Relaxed point defects in TaNbO4 (I41/a)

Each is one defect in a periodic cell, named by the atoms that it adds and removes. Nearby atoms may have rearranged, and its site needn't be the most stable one. Unless it was free, the lattice is the bulk crystal's, which may come from another functional.

Ta in place of one O atom (Nb16O63Ta17, charge +5), loosely relaxed in r2SCAN:
96
Lattice="-6.8409 -6.8409 -3.0058 -6.8409 6.8409 -3.0058 0 0 -12.0232" pbc="T T T"
O -11.929 0.118 -16.41
Nb -8.718 4.852 -15.071
O -10.562 -1.793 -15.003
O -10.134 1.749 -14.989
Nb -8.515 -1.728 -14.894
O -7.017 1.716 -14.897
O -6.667 4.987 -14.944
Ta -8.6 1.927 -13.658
Ta -5.09 5.041 -13.657
O -8.366 -3.353 -13.591
Nb -5.405 -1.605 -13.615
Nb -8.298 -5.33 -13.491
O -5.216 -3.558 -13.498
O -11.899 0.434 -13.472
O -5.099 0.36 -13.467
Nb -11.946 -1.607 -13.439
O -8.788 -0.136 -13.435
O -5.035 3.062 -13.427
O -8.668 3.822 -13.29
Ta -8.279 -1.804 -12.285
Ta -5.264 -5.119 -12.237
O -10.38 -1.992 -12.052
O -7.12 1.705 -12.079
O -6.468 5.098 -12.079
O -3.791 -1.683 -12.009
Ta -10.347 0.164 -12.017
O -3.071 1.627 -12.023
Ta -5.139 1.726 -12.028
O -6.415 -1.532 -11.857
O -7.172 -5.183 -11.795
Ta -8.401 5.256 -11.828
O -5.15 -3.618 -10.765
O -8.437 -3.058 -10.701
O -8.753 -0.343 -10.739
O -8.691 3.661 -10.671
Ta -11.918 -1.712 -10.63
O -1.593 -0.421 -10.598
Nb -8.522 1.701 -10.575
O -11.838 0.385 -10.511
O -5.114 0.391 -10.532
O -5.174 3.009 -10.496
Ta -8.56 -4.965 -10.255
Ta -5.066 -1.701 -10.299
O -10.589 -1.778 -9.09
O -6.715 -1.652 -9.14
O -3.511 -1.44 -9.078
Nb -8.541 5.135 -9.148
O -6.989 -5.061 -8.981
Nb -5.109 -4.547 -9.029
O -3.042 1.675 -8.98
Nb -8.647 -2.002 -8.932
O -7.229 1.592 -8.939
O -9.918 1.661 -8.942
Nb -4.971 1.673 -8.947
O -6.592 5.069 -8.873
Nb -8.598 -4.97 -7.674
Nb -5.106 -1.743 -7.721
O -11.887 0.249 -7.561
O -5.192 3.079 -7.563
O -1.632 -0.122 -7.462
O -5.22 0.326 -7.497
Ta -8.605 1.6 -7.482
O -8.588 3.688 -7.491
O -8.572 -0.399 -7.399
Nb -11.956 -1.724 -7.305
O -5.029 -3.707 -7.23
O -8.484 -3.025 -7.219
Ta -8.44 5.217 -6.2
O -3.341 1.701 -6.106
O -6.523 5.213 -6.102
O -7.132 -5.209 -6.003
O -10.402 -1.755 -5.967
O -6.483 -1.684 -6.023
O -3.711 -1.625 -6.04
O -9.961 1.674 -6.018
O -7.25 1.71 -6.02
Ta -5.221 -5.215 -5.898
Ta -5.265 1.663 -5.928
Nb -12.01 1.657 -5.832
Ta -8.419 -1.624 -5.736
O -8.66 3.816 -4.785
O -5.215 3.191 -4.695
Ta -4.995 -1.805 -4.598
O -5.176 0.218 -4.565
O -5.089 -3.783 -4.542
O -8.517 -3.21 -4.514
O -1.774 -0.227 -4.541
O -8.547 -0.181 -4.426
Nb -8.594 1.878 -4.296
O -7.114 -5.286 -3.259
O -6.5 -1.71 -3.312
Nb -5.079 1.735 -3.17
O -3.804 -1.655 -3.092
O -3.101 1.698 -2.955
O -1.754 -0.4 -1.593
Ta -1.789 1.624 -1.467

Ta in place of one O atom (Nb16O63Ta17, charge +7), loosely relaxed in r2SCAN:
96
Lattice="-6.8409 -6.8409 -3.0058 -6.8409 6.8409 -3.0058 0 0 -12.0232" pbc="T T T"
O -11.892 0.156 -16.412
O -10.387 -2.055 -15.094
O -7.137 1.734 -14.972
Nb -8.775 4.873 -14.978
Nb -8.303 -1.826 -14.858
Ta -10.294 0.107 -14.939
O -5.246 -3.468 -13.7
Nb -8.251 -5.311 -13.576
Nb -11.892 -1.7 -13.638
O -11.881 0.427 -13.619
O -5.128 0.404 -13.575
Ta -8.588 1.955 -13.617
Nb -5.435 -1.552 -13.516
O -8.786 -0.139 -13.493
O -5.157 3.004 -13.476
Ta -5.11 4.986 -13.482
O -8.411 -3.348 -13.368
O -8.531 3.858 -13.259
Ta -5.447 -4.939 -12.329
Ta -8.442 -1.706 -12.219
O -3.007 1.634 -12.105
O -10.577 -1.719 -12.004
O -3.838 -1.64 -12.016
O -7.06 1.621 -12.05
Ta -4.987 1.672 -12.022
O -6.532 5.091 -12.029
O -9.872 1.841 -11.902
O -7.273 -5.267 -11.798
O -6.53 -1.538 -11.805
O -5.153 -3.619 -10.823
O -8.621 -3.037 -10.703
O -11.876 0.374 -10.56
Nb -8.393 1.53 -10.603
O -5.099 2.992 -10.565
Ta -11.911 -1.619 -10.528
O -8.625 -0.398 -10.519
O -5.092 0.355 -10.527
O -8.459 3.658 -10.473
O -1.629 -0.415 -10.448
Ta -8.586 -4.965 -10.255
Ta -5.127 -1.716 -10.29
Nb -5.006 -4.845 -9.169
O -6.718 -1.784 -9.062
O -3.543 -1.621 -9.064
O -6.956 -4.964 -9.016
Nb -8.647 -1.967 -8.962
O -10.665 -1.758 -9.027
Ta -11.937 1.63 -9.027
O -9.89 1.626 -8.977
Nb -8.438 5.139 -8.983
O -6.431 5.202 -8.968
O -7.224 1.636 -8.946
Nb -4.959 1.701 -8.908
O -3.066 1.659 -8.94
Ta -1.64 -1.631 -8.706
Nb -8.572 -4.957 -7.664
Nb -5.11 -1.798 -7.7
O -11.937 0.266 -7.585
O -5.206 3.164 -7.56
O -5.207 0.27 -7.498
Ta -8.603 1.617 -7.475
O -8.586 -0.4 -7.403
O -1.662 -0.159 -7.393
O -8.541 3.649 -7.431
O -5.033 -3.778 -7.347
O -8.623 -2.998 -7.223
O -3.64 -1.684 -6.059
O -9.988 1.703 -6.063
O -3.33 1.757 -6.063
O -6.505 5.228 -6.103
O -7.085 -5.192 -6.027
O -10.528 -1.736 -5.959
O -6.498 -1.681 -5.986
O -7.275 1.639 -6
Ta -5.294 1.701 -6.019
Ta -8.419 -1.638 -5.803
O -5.247 3.207 -4.676
O -8.57 3.881 -4.688
O -5.082 -3.769 -4.599
O -8.449 -3.206 -4.554
Ta -4.925 -1.804 -4.621
O -5.119 0.246 -4.615
O -1.735 -0.161 -4.499
O -8.803 -0.267 -4.389
Nb -8.738 1.941 -4.292
Nb -5.186 5.161 -4.265
O -7.184 -5.25 -3.286
O -6.393 -1.596 -3.291
Ta -1.669 -1.616 -3.179
Nb -5.172 1.729 -3.243
O -3.737 -1.651 -3.112
O -3.199 1.749 -2.994
Nb -5.207 -5.145 -2.884
O -6.645 5.058 -2.925
Ta -1.739 1.622 -1.704
O -1.748 -0.378 -1.573

Ta in place of one O atom (Nb16O63Ta17, charge +2, atomic moments summing to 0.8 μB), loosely relaxed in r2SCAN:
96
Lattice="-6.8409 -6.8409 -3.0058 -6.8409 6.8409 -3.0058 0 0 -12.0232" pbc="T T T"
O -11.893 0.125 -16.41
O -7.03 -5.229 -15.083
O -10.578 -1.914 -15.063
Ta -10.258 0.177 -15.064
O -7.086 1.772 -15.023
Nb -8.785 4.854 -15.005
Nb -8.371 -1.837 -14.872
Ta -5.158 4.891 -13.777
O -5.307 -3.501 -13.579
O -8.83 -0.151 -13.561
O -5.212 0.417 -13.593
O -11.883 0.465 -13.606
Ta -8.556 1.947 -13.642
Nb -12.084 -1.593 -13.527
Nb -5.46 -1.478 -13.513
O -8.549 -3.316 -13.383
O -5.207 3 -13.362
O -8.478 3.849 -13.288
Ta -5.429 -4.935 -12.193
Ta -8.419 -1.692 -12.238
O -3.272 1.632 -12.2
O -6.449 5.205 -12.195
O -3.872 -1.706 -12.065
O -7.162 1.546 -12.128
O -9.889 1.824 -12.086
O -7.287 -5.258 -11.991
O -10.525 -1.651 -12.048
O -6.5 -1.701 -11.786
Ta -5.242 1.661 -11.817
Ta -8.355 5.202 -11.742
O -4.968 -3.75 -10.699
O -8.618 -3.026 -10.72
Nb -1.788 1.533 -10.678
Ta -11.819 -1.618 -10.567
O -8.577 -0.407 -10.561
O -5.292 3.217 -10.557
O -8.427 3.572 -10.583
O -1.763 -0.412 -10.502
O -5.121 0.125 -10.53
O -11.882 0.388 -10.427
Nb -8.502 1.554 -10.409
Ta -8.584 -4.966 -10.312
Ta -5.058 -1.836 -10.246
O -6.933 -4.98 -9.155
Nb -4.995 1.693 -9.165
O -6.673 -1.852 -9.07
Nb -8.419 5.132 -9.14
Nb -8.608 -1.972 -8.958
O -10.592 -1.757 -9.013
O -3.482 -1.704 -9.01
O -10.026 1.627 -8.959
Nb -5.001 -4.849 -8.896
O -7.016 1.659 -8.874
O -3.078 1.701 -8.914
O -6.491 5.259 -8.752
Ta -12.071 1.606 -8.734
Nb -8.547 -4.98 -7.708
Nb -5.066 -1.892 -7.678
O -5.139 0.175 -7.575
Ta -8.529 1.696 -7.645
O -8.527 -0.368 -7.453
O -5.144 3.19 -7.525
O -8.525 3.698 -7.457
O -1.703 -0.111 -7.445
O -11.941 0.203 -7.404
O -5.081 -3.828 -7.168
O -8.512 -3.042 -7.219
Ta -5.269 1.626 -6.282
O -9.856 1.751 -6.111
O -6.508 5.225 -6.071
O -7.147 -5.22 -5.992
O -6.456 -1.653 -5.969
O -3.643 -1.736 -6.019
O -7.208 1.615 -6.04
O -3.303 1.75 -6.039
O -10.377 -1.716 -5.94
Ta -8.41 -1.603 -5.878
Nb -11.79 1.712 -5.789
O -5.257 3.018 -4.807
O -8.662 3.89 -4.756
Ta -4.93 -1.605 -4.578
O -5.092 0.386 -4.629
O -5.109 -3.709 -4.485
O -8.444 -3.192 -4.548
O -1.76 -0.187 -4.542
O -8.724 -0.252 -4.414
Nb -8.669 1.944 -4.357
Nb -5.141 4.952 -4.298
O -6.442 -1.615 -3.285
Ta -1.582 -1.563 -3.175
O -3.765 -1.601 -3.071
Nb -5.029 1.98 -3.096
O -3.1 1.775 -2.973
O -6.762 5.008 -3.013
O -1.743 -0.36 -1.582
Ta -1.694 1.664 -1.387

Ta in place of one O atom (Nb16O63Ta17, charge +4, atomic moments summing to 0.9 μB), loosely relaxed in r2SCAN:
96
Lattice="-6.8409 -6.8409 -3.0058 -6.8409 6.8409 -3.0058 0 0 -12.0232" pbc="T T T"
O -11.928 0.12 -16.409
Nb -8.716 4.848 -15.064
O -10.551 -1.789 -15.013
O -10.146 1.775 -14.998
Nb -8.51 -1.726 -14.896
O -7.004 1.71 -14.87
O -6.667 4.988 -14.945
Ta -8.595 1.928 -13.689
Ta -5.087 5.042 -13.655
O -8.362 -3.349 -13.587
Nb -5.396 -1.599 -13.611
Nb -8.316 -5.332 -13.5
O -5.228 -3.556 -13.504
O -11.907 0.447 -13.483
O -5.1 0.364 -13.467
Nb -11.93 -1.609 -13.436
O -8.786 -0.133 -13.439
O -5.021 3.066 -13.429
O -8.669 3.821 -13.289
Ta -8.282 -1.799 -12.287
Ta -5.27 -5.115 -12.241
O -10.376 -2.025 -12.055
O -7.137 1.733 -12.1
O -6.463 5.105 -12.084
O -3.793 -1.686 -12.012
Ta -10.373 0.131 -12.039
O -3.084 1.632 -12.018
Ta -5.188 1.73 -12.025
O -6.415 -1.536 -11.855
O -7.183 -5.181 -11.806
Ta -8.39 5.248 -11.817
O -5.161 -3.617 -10.764
O -8.43 -3.061 -10.705
O -8.765 -0.364 -10.726
O -8.61 3.657 -10.652
Ta -11.899 -1.697 -10.63
O -1.591 -0.425 -10.591
O -11.855 0.412 -10.521
O -5.113 0.386 -10.544
Nb -8.557 1.68 -10.539
O -5.184 3.008 -10.493
Ta -8.567 -4.967 -10.261
Ta -5.064 -1.698 -10.296
O -10.586 -1.764 -9.078
O -6.714 -1.649 -9.136
O -3.499 -1.459 -9.071
Nb -8.529 5.141 -9.137
O -6.998 -5.057 -8.987
Nb -5.111 -4.552 -9.028
O -3.045 1.66 -8.982
Nb -8.647 -2.004 -8.941
O -7.198 1.567 -8.914
O -9.958 1.653 -8.92
Nb -4.988 1.67 -8.942
O -6.576 5.065 -8.876
Nb -8.605 -4.961 -7.678
Nb -5.101 -1.74 -7.724
O -11.909 0.249 -7.56
O -5.171 3.079 -7.566
O -1.622 -0.122 -7.46
O -5.199 0.319 -7.481
Ta -8.603 1.589 -7.499
O -8.587 3.68 -7.487
O -8.573 -0.401 -7.396
Nb -11.953 -1.718 -7.301
O -5.047 -3.705 -7.233
O -8.482 -3.019 -7.222
Ta -8.433 5.215 -6.213
O -3.343 1.702 -6.11
O -6.524 5.222 -6.098
O -7.151 -5.203 -6.003
O -10.397 -1.745 -5.964
O -6.479 -1.682 -6.021
O -3.704 -1.656 -6.042
O -9.966 1.669 -6.016
O -7.245 1.71 -6.039
Ta -5.239 -5.215 -5.899
Ta -5.269 1.667 -5.921
Nb -12.003 1.66 -5.838
Ta -8.414 -1.629 -5.729
O -8.653 3.828 -4.784
O -5.208 3.204 -4.699
Ta -4.99 -1.802 -4.592
O -5.158 0.213 -4.567
O -5.091 -3.779 -4.544
O -8.519 -3.211 -4.515
O -1.781 -0.216 -4.543
O -8.53 -0.178 -4.425
Nb -8.581 1.884 -4.302
O -7.117 -5.279 -3.262
O -6.498 -1.716 -3.314
Nb -5.081 1.741 -3.179
O -3.797 -1.656 -3.089
O -3.099 1.704 -2.959
O -1.758 -0.401 -1.591
Ta -1.803 1.611 -1.455

Ta in place of one O atom (Nb16O63Ta17, charge +8, atomic moments summing to 0.9 μB), loosely relaxed in r2SCAN:
96
Lattice="-6.8409 -6.8409 -3.0058 -6.8409 6.8409 -3.0058 0 0 -12.0232" pbc="T T T"
O -11.873 0.164 -16.378
O -10.42 -2.019 -15.098
O -7.142 1.727 -14.98
Nb -8.78 4.891 -14.98
Nb -8.311 -1.823 -14.863
Ta -10.265 0.143 -14.925
O -5.254 -3.477 -13.692
Nb -8.257 -5.308 -13.571
Nb -11.907 -1.72 -13.629
O -11.884 0.386 -13.609
O -5.134 0.407 -13.565
Ta -8.578 1.957 -13.613
Nb -5.436 -1.554 -13.523
O -8.773 -0.143 -13.478
O -5.16 3.015 -13.472
Ta -5.128 4.985 -13.523
O -8.418 -3.344 -13.376
O -8.532 3.861 -13.272
Ta -5.444 -4.935 -12.303
Ta -8.445 -1.708 -12.21
O -3.005 1.643 -12.099
O -10.581 -1.725 -12.008
O -3.843 -1.638 -12.024
O -7.063 1.634 -12.038
Ta -4.977 1.673 -12.023
O -6.531 5.097 -12.039
O -9.852 1.842 -11.894
O -7.271 -5.289 -11.8
O -6.529 -1.542 -11.813
O -5.149 -3.608 -10.823
O -8.619 -3.044 -10.702
O -11.876 0.367 -10.571
Nb -8.382 1.527 -10.593
O -5.1 2.997 -10.56
Ta -11.913 -1.635 -10.525
O -8.62 -0.406 -10.52
O -1.642 -0.414 -10.458
O -5.095 0.357 -10.531
O -8.458 3.656 -10.476
Ta -8.583 -4.973 -10.253
Ta -5.127 -1.703 -10.295
Nb -4.992 -4.876 -9.183
O -6.711 -1.774 -9.061
O -3.55 -1.629 -9.065
Ta -11.925 1.625 -9.052
O -6.947 -4.972 -9.024
Nb -8.642 -1.972 -8.961
O -10.66 -1.747 -9.03
O -9.885 1.623 -8.978
Nb -8.447 5.135 -8.988
O -6.431 5.186 -8.974
O -7.218 1.635 -8.943
Nb -4.954 1.693 -8.905
O -3.062 1.658 -8.947
Ta -1.642 -1.635 -8.71
Nb -8.563 -4.96 -7.661
Nb -5.114 -1.793 -7.695
O -11.945 0.289 -7.574
O -5.199 3.159 -7.556
O -5.194 0.266 -7.486
Ta -8.597 1.621 -7.474
O -5.034 -3.778 -7.361
O -8.582 -0.398 -7.408
O -1.671 -0.165 -7.396
O -8.541 3.65 -7.428
O -8.63 -3.002 -7.219
O -3.647 -1.691 -6.051
O -9.988 1.71 -6.066
O -3.321 1.758 -6.055
O -6.508 5.231 -6.109
O -7.079 -5.191 -6.024
O -10.536 -1.731 -5.968
O -6.5 -1.685 -5.983
O -7.271 1.637 -5.997
Ta -5.288 1.698 -6.017
Ta -8.424 -1.632 -5.816
O -5.246 3.205 -4.672
O -8.556 3.888 -4.679
O -5.095 -3.784 -4.589
Ta -4.935 -1.818 -4.62
O -5.118 0.245 -4.609
O -8.451 -3.195 -4.544
O -1.731 -0.164 -4.501
O -8.829 -0.269 -4.396
Nb -8.738 1.944 -4.31
Nb -5.188 5.167 -4.287
O -7.186 -5.254 -3.271
O -6.404 -1.572 -3.289
Ta -1.678 -1.612 -3.178
Nb -5.165 1.726 -3.241
O -3.747 -1.66 -3.106
O -3.197 1.744 -2.988
Nb -5.203 -5.152 -2.878
O -6.648 5.077 -2.935
Ta -1.729 1.63 -1.707
O -1.751 -0.372 -1.573

Nb in place of one Ta atom (Nb17O64Ta15, charge +2), loosely relaxed in r2SCAN:
96
Lattice="-6.8409 -6.8409 -3.0058 -6.8409 6.8409 -3.0058 0 0 -12.0232" pbc="T T T"
O -11.969 0.253 -16.53
O -10.597 -1.698 -15.06
O -10.093 1.73 -15.106
Nb -8.644 -1.713 -14.85
O -7.029 1.767 -14.878
O -6.674 5.136 -14.869
Ta -8.599 1.834 -13.661
O -5.169 -3.706 -13.567
Nb -5.189 -1.614 -13.581
O -5.171 0.321 -13.58
Ta -5.114 5.01 -13.619
O -11.978 0.196 -13.542
O -5.131 3.084 -13.5
O -8.598 3.766 -13.455
O -8.581 -3.251 -13.378
O -8.604 -0.153 -13.413
Nb -1.831 -1.721 -12.18
Nb -11.847 1.705 -12.169
O -3.278 1.683 -12.164
Ta -8.423 -1.698 -12.149
O -7.2 1.693 -12.121
O -6.469 5.158 -12.063
O -7.206 -5.134 -12.047
O -3.795 -1.732 -11.96
O -9.919 1.726 -11.982
Ta -5.278 1.681 -11.967
Nb -5.268 -5.151 -11.879
O -10.414 -1.676 -11.871
O -6.473 -1.704 -11.903
Ta -8.396 5.138 -11.887
O -5.162 3.205 -10.773
Nb -1.748 1.593 -10.698
O -8.509 -3.081 -10.56
O -5.126 0.242 -10.602
O -8.465 3.6 -10.639
O -5.131 -3.626 -10.538
O -1.764 -0.354 -10.462
O -8.484 -0.343 -10.546
O -11.96 0.332 -10.477
Ta -8.533 -5.006 -10.39
Ta -5.107 -1.681 -10.291
Nb -8.509 1.589 -10.342
Nb -5.115 5.078 -10.301
Nb -5.018 1.803 -9.172
O -6.643 -1.742 -9.065
O -7.028 -5.145 -8.976
O -3.594 -1.725 -9.019
O -10.602 -1.642 -9.042
O -10.068 1.714 -8.951
O -3.086 1.739 -8.94
Nb -8.662 -1.719 -8.837
O -6.994 1.77 -8.845
O -6.665 5.163 -8.845
Nb -5.125 -1.603 -7.571
O -1.656 -0.167 -7.616
Ta -8.556 1.841 -7.638
Ta -5.117 5.036 -7.597
O -5.136 -3.773 -7.473
O -5.133 0.322 -7.517
O -11.98 0.375 -7.53
O -8.593 -3.249 -7.354
O -8.524 -0.178 -7.407
O -5.122 3.116 -7.426
O -8.567 3.777 -7.449
Nb -11.985 -1.633 -7.328
Nb -1.802 -1.71 -6.171
O -3.257 1.691 -6.172
Ta -5.269 -5.14 -6.095
Ta -8.427 -1.703 -6.126
O -9.928 1.699 -6.058
O -7.169 1.698 -6.07
O -7.194 -5.142 -5.984
O -6.495 5.216 -6.047
O -6.473 -1.782 -5.927
O -3.771 -1.785 -5.928
O -10.439 -1.673 -5.901
Ta -5.245 1.691 -5.884
Ta -8.43 5.148 -5.886
Nb -11.853 1.678 -5.826
Nb -1.768 1.599 -4.684
O -5.149 3.271 -4.696
O -8.51 3.603 -4.658
O -8.564 -3.077 -4.555
O -8.512 -0.341 -4.553
O -5.134 0.155 -4.569
O -5.126 -3.823 -4.521
Ta -8.571 -5.001 -4.376
O -1.796 -0.346 -4.445
Ta -5.106 -1.831 -4.337
Nb -8.504 1.6 -4.344
Nb -5.024 1.744 -3.197
O -7.034 -5.145 -3.114
O -6.655 -1.774 -3.147
O -3.643 -1.752 -3.011
O -3.103 1.724 -2.943
O -1.723 -0.182 -1.598

Nb in place of one Ta atom (Nb17O64Ta15, charge +4), loosely relaxed in r2SCAN:
96
Lattice="-6.8409 -6.8409 -3.0058 -6.8409 6.8409 -3.0058 0 0 -12.0232" pbc="T T T"
O -12.093 0.114 -16.632
O -10.544 -1.646 -15.215
O -7.273 -5.186 -15.049
O -7.031 1.882 -15.002
Nb -8.732 4.896 -15.007
O -10.166 1.674 -14.933
Nb -8.465 -1.677 -14.845
Ta -5.14 4.941 -13.781
Nb -11.7 -1.553 -13.652
Ta -8.588 1.907 -13.734
O -5.288 -3.594 -13.61
O -8.613 -3.277 -13.505
Nb -5.44 -1.542 -13.484
O -8.589 -0.062 -13.505
O -11.942 0.379 -13.473
O -5.164 0.381 -13.541
O -5.043 3.034 -13.322
O -8.516 3.836 -13.295
Nb -5.252 -5.17 -12.279
Ta -8.495 -1.652 -12.253
O -7.142 1.721 -12.227
O -3.864 -1.804 -12.088
O -3.069 1.62 -12.057
O -7.26 -5.176 -12.006
O -10.586 -1.637 -11.958
O -9.813 1.824 -11.972
O -6.415 5.158 -12.028
O -6.535 -1.686 -11.829
Ta -5.216 1.671 -11.795
Ta -8.379 5.197 -11.774
O -5.144 -3.789 -10.721
O -8.621 -3.024 -10.731
O -5.038 0.082 -10.554
O -1.718 -0.41 -10.512
O -8.499 -0.346 -10.534
O -11.922 0.313 -10.501
Nb -8.233 1.568 -10.542
O -5.041 3.274 -10.536
O -8.406 3.65 -10.501
Nb -1.918 1.574 -10.363
Ta -8.55 -4.933 -10.282
Ta -5.073 -1.875 -10.289
Nb -5.254 1.68 -9.213
O -6.651 -1.829 -9.064
O -10.586 -1.728 -9.088
Nb -8.42 5.167 -9.06
O -6.946 -4.974 -9.02
Nb -4.944 -4.902 -9.041
Nb -8.604 -1.979 -8.966
O -3.492 -1.693 -9.035
Ta -11.958 1.493 -8.996
O -9.883 1.607 -8.955
O -6.405 5.156 -8.996
O -3.15 1.646 -8.881
O -7.226 1.684 -8.771
Nb -8.532 -4.923 -7.694
Nb -5.059 -1.878 -7.674
O -5.176 0.207 -7.574
O -1.602 -0.138 -7.459
O -11.971 0.237 -7.51
O -5.153 3.091 -7.511
O -8.598 3.693 -7.456
Ta -5.155 5.012 -7.458
O -8.553 -0.367 -7.411
Ta -8.687 1.639 -7.406
O -5.031 -3.828 -7.237
O -8.487 -2.986 -7.218
Ta -5.241 1.487 -6.137
O -6.59 5.187 -6.127
O -10.42 -1.684 -6.003
O -6.49 -1.66 -5.978
O -3.629 -1.658 -5.984
O -10.048 1.693 -6.023
O -7.22 1.678 -6.022
O -3.271 1.683 -6.045
O -7.102 -5.185 -5.911
Ta -8.47 -1.576 -5.754
O -5.175 3.016 -4.816
O -8.643 3.87 -4.764
O -5.098 -3.761 -4.564
Ta -5.028 -1.818 -4.637
O -5.135 0.344 -4.576
O -8.518 -3.137 -4.512
O -1.694 -0.158 -4.519
O -8.524 -0.169 -4.437
Nb -5.155 4.953 -4.357
Nb -8.642 1.918 -4.334
O -6.454 -1.652 -3.219
Ta -1.78 -1.584 -3.186
O -3.805 -1.627 -3.095
Nb -5.07 1.975 -3.053
O -6.739 4.99 -3.026
Nb -5.243 -5.164 -2.884
O -3.083 1.772 -2.948
O -1.774 -0.346 -1.585
Ta -1.709 1.669 -1.533

Nb in place of one O atom (Nb17O63Ta16, charge +1), loosely relaxed in r2SCAN:
96
Lattice="-6.8409 -6.8409 -3.0058 -6.8409 6.8409 -3.0058 0 0 -12.0232" pbc="T T T"
O -11.981 0.133 -16.435
O -7.038 -5.214 -15.09
O -10.581 -1.97 -15.081
Nb -10.271 0.17 -15.058
O -7.081 1.798 -15.023
Nb -8.779 4.846 -15.001
Nb -8.396 -1.816 -14.872
Ta -5.142 4.909 -13.766
Ta -8.592 1.921 -13.677
O -5.301 -3.506 -13.567
O -5.221 0.42 -13.584
O -11.921 0.469 -13.576
Nb -12.05 -1.584 -13.529
Nb -5.452 -1.486 -13.523
O -8.725 -0.128 -13.547
O -8.559 -3.316 -13.384
O -5.224 3.003 -13.364
O -8.501 3.834 -13.291
Ta -5.413 -4.964 -12.199
Ta -8.403 -1.697 -12.245
O -3.281 1.635 -12.187
O -6.45 5.178 -12.183
O -3.866 -1.703 -12.065
O -10.497 -1.628 -12.052
O -7.178 1.57 -12.107
O -7.287 -5.232 -11.983
O -9.882 1.814 -12.046
O -6.49 -1.701 -11.794
Ta -5.27 1.669 -11.82
Ta -8.356 5.187 -11.745
O -4.997 -3.748 -10.698
O -8.614 -3.028 -10.718
Nb -1.785 1.535 -10.676
Ta -11.819 -1.604 -10.588
O -8.559 -0.412 -10.551
O -5.284 3.218 -10.551
O -8.43 3.576 -10.564
O -1.749 -0.414 -10.489
O -5.122 0.129 -10.535
O -11.887 0.392 -10.426
Nb -8.5 1.539 -10.392
Ta -8.579 -4.968 -10.307
Ta -5.058 -1.835 -10.25
Nb -4.997 1.694 -9.165
O -6.936 -4.978 -9.135
O -6.672 -1.851 -9.07
Nb -8.428 5.132 -9.13
Nb -8.613 -1.99 -8.957
O -10.59 -1.747 -9.022
O -3.48 -1.7 -9.017
O -10.035 1.63 -8.958
Nb -4.993 -4.84 -8.908
O -7.008 1.681 -8.859
O -3.078 1.697 -8.91
O -6.499 5.26 -8.762
Nb -8.554 -4.976 -7.71
Nb -5.064 -1.892 -7.68
O -5.139 0.172 -7.579
Ta -8.531 1.639 -7.64
O -1.693 -0.119 -7.452
O -5.13 3.204 -7.531
O -8.53 3.681 -7.462
O -8.518 -0.384 -7.447
O -11.954 0.201 -7.408
O -5.085 -3.83 -7.175
O -8.508 -3.035 -7.224
Ta -5.267 1.637 -6.298
Ta -8.414 5.251 -6.205
O -9.866 1.741 -6.116
O -6.505 5.222 -6.078
O -7.152 -5.214 -5.993
O -10.366 -1.703 -5.96
O -6.454 -1.658 -5.987
O -3.65 -1.73 -6.015
O -7.199 1.626 -6.046
O -3.308 1.74 -6.041
Ta -8.403 -1.628 -5.824
Nb -11.797 1.716 -5.797
Ta -5.237 -5.226 -5.723
O -5.245 3.022 -4.812
O -8.64 3.891 -4.754
O -8.445 -3.2 -4.553
Ta -4.941 -1.59 -4.572
O -5.099 0.391 -4.632
O -5.117 -3.697 -4.489
O -1.763 -0.185 -4.54
O -8.681 -0.231 -4.433
Nb -8.665 1.944 -4.358
Nb -5.134 4.954 -4.293
O -6.45 -1.61 -3.29
O -3.767 -1.605 -3.07
Nb -5.04 1.99 -3.096
O -3.105 1.777 -2.969
O -6.758 5.003 -3.012
O -1.743 -0.362 -1.595
Ta -1.709 1.631 -1.381
